Relaxed crystal structures

BeZnSi2P4 (I-42m), relaxed in HSE06:
{"group": "I-42m", "cell": {"a": 5.187, "c": 10.518}, "sites": [["Be", "2a", 0, 0, 0], ["Zn", "2b", 0, 0, 0.5], ["Si", "4d", 0, 0.5, 0.25], ["P", "8i", 0.2345, 0.2345, 0.1231]]}
